Crystal record: RbLiMg3O4 (Cm)

This crystal was derived from CsLiCd3O4 (Cm; itself a constructed crystal) by replacing Cs by Tl, then replacing Cd by Mg, then replacing Tl by Rb.

HSE06: hybrid DFT (our DFT code), gave the structure
r2SCAN: meta-GGA DFT (our DFT code), relaxed for itself
SevenNet-0+D3(BJ): machine-learned potential, relaxed for itself
LAK: meta-GGA DFT (VASP), relaxed for itself

Computing times, on virtual CPUs of a shared AMD EPYC server
Method | k-points | One run
HSE06 (our DFT code) | 5×5×5 | 69 s on 2 CPUs
r2SCAN (our DFT code) | 7×7×7 | 1.7 min on 1 CPU
LAK (VASP) | 7×7×7 | not given
HISS (our DFT code) | 5×5×5 | 79 s on 2 CPUs
SevenNet-0+D3(BJ) | n/a | under 1 s on 1 CPU
One run is the wall time to compute the 9-atom cell from scratch, at fixed geometry with those k-points, plus any analysis of its bands, orbitals and charges, which differs between methods. Semilocal runs correct the energies, forces and stresses of HSE06 (our DFT code) and HISS (our DFT code) for a coarse k-mesh, and a single run's time leaves them out.

The HSE06 k-mesh is coarse, which can put its gap about 0.05 eV off.

Monoclinic, Cm (No. 8), with a = 11.418 Å, b = 3.439 Å, c = 8.033 Å, β = 133.6°
Li 2a (0.8202, 0, 0.214)
O 2a (0.7599, 0, 0.390), 2a (0.5905, 0, 0.807), 2a (0.3905, 0, 0.194), 2a (0.2248, 0, 0.642)
Mg 2a (0.6219, 0, 0.468), 2a (0.3566, 0, 0.548), 2a (0.1954, 0, 0.858)
Rb 2a (0.0057, 0, 0.020)

At 0 K, HSE06 finds no imaginary vibration at the zone centre.

Property | Method and value
Band gap (eV) | HSE06 gives 5.15, r2SCAN gives 4.27, LAK gives 4.38
Formation energy (eV/atom) | HSE06 gives −2.279, r2SCAN gives −2.436, SevenNet-0+D3(BJ) gives −2.346, LAK gives −2.513
Volume per atom (Å³) | HSE06 gives 12.68, r2SCAN gives 12.66, SevenNet-0+D3(BJ) gives 12.72, LAK gives 12.77
Bulk modulus (GPa) | SevenNet-0+D3(BJ) gives 71
Harmonic-mean electron mass (m_e) | r2SCAN gives 0.389, LAK gives 0.397
Shear modulus (GPa) | SevenNet-0+D3(BJ) gives 41
Debye temperature from elasticity (K) | SevenNet-0+D3(BJ) gives 498

In HSE06 the gap is direct. Local-orbital PBEsol in the program CP2K has no result, as it failed a test of convergence.